Relaxed structures: AlSb/In0.1875Al0.8125Sb on AlSb(001)

Each layer is strained to the substrate's lattice, and an alloy is one quasirandom cell.

A superlattice of the two layers (Al44In4Sb48), relaxed in r2SCAN:
96
Lattice="8.7186 0 0 0 8.7186 0 0 0 37.3781" pbc="T T T"
Al 0 0 0.724
Al 4.359 0 0.727
Al 0 4.359 0.731
Al 4.359 4.359 0.762
Sb 2.178 0 2.272
Sb 6.541 0 2.272
Sb 2.171 4.359 2.287
Sb 6.547 4.359 2.287
Al 2.176 2.177 3.823
Al 6.542 2.177 3.823
Al 2.176 6.542 3.823
Al 6.542 6.542 3.823
Sb 0 2.178 5.37
Sb 4.359 2.179 5.364
Sb 0 6.541 5.37
Sb 4.359 6.54 5.364
Al 0 0 6.913
Al 4.359 0 6.909
Al 0 4.359 6.912
Al 4.359 4.359 6.909
Sb 2.179 0 8.452
Sb 6.539 0 8.452
Sb 2.18 4.359 8.456
Sb 6.538 4.359 8.456
Al 2.179 2.177 9.997
Al 6.54 2.177 9.997
Al 2.179 6.542 9.997
Al 6.54 6.542 9.997
Sb 0 2.177 11.543
Sb 4.359 2.171 11.536
Sb 0 6.542 11.543
Sb 4.359 6.548 11.536
Al 0 0 13.093
Al 4.359 0 13.095
Al 0 4.359 13.083
Al 4.359 4.359 13.06
Sb 2.178 0 14.642
Sb 6.541 0 14.642
Sb 2.193 4.359 14.609
Sb 6.525 4.359 14.609
Al 2.191 2.194 16.169
Al 6.527 2.194 16.169
Al 2.191 6.524 16.169
Al 6.527 6.524 16.169
Sb 4.359 2.181 17.729
Sb 0 2.265 17.681
Sb 0 6.454 17.681
Sb 4.359 6.537 17.729
In 0 0 19.322
Al 4.359 0 19.271
Al 0 4.359 19.315
Al 4.359 4.359 19.275
Sb 2.202 4.359 20.846
Sb 6.516 4.359 20.846
Sb 2.289 0 20.923
Sb 6.429 0 20.923
Al 2.231 2.197 22.423
Al 6.487 2.197 22.423
Al 2.231 6.522 22.423
Al 6.487 6.522 22.423
Sb 0 2.18 23.861
Sb 0 6.539 23.861
Sb 4.359 2.19 24.047
Sb 4.359 6.529 24.047
In 0 0 25.596
Al 4.359 0 25.6
In 0 4.359 25.596
Al 4.359 4.359 25.596
Sb 2.264 0 27.243
Sb 6.454 0 27.243
Sb 2.275 4.359 27.226
Sb 6.444 4.359 27.226
Al 2.223 2.19 28.768
Al 6.496 2.19 28.768
Al 2.223 6.528 28.768
Al 6.496 6.528 28.768
Sb 0 2.261 30.238
Sb 0 6.457 30.238
Sb 4.359 2.179 30.373
Sb 4.359 6.54 30.373
In 0 0 31.883
Al 4.359 0 31.917
Al 0 4.359 31.875
Al 4.359 4.359 31.914
Sb 2.171 4.359 33.447
Sb 6.548 4.359 33.447
Sb 2.256 0 33.53
Sb 6.463 0 33.53
Al 2.188 2.2 35.027
Al 6.53 2.2 35.027
Al 2.188 6.519 35.027
Al 6.53 6.519 35.027
Sb 0 2.183 36.56
Sb 4.359 2.199 36.583
Sb 0 6.536 36.56
Sb 4.359 6.519 36.583
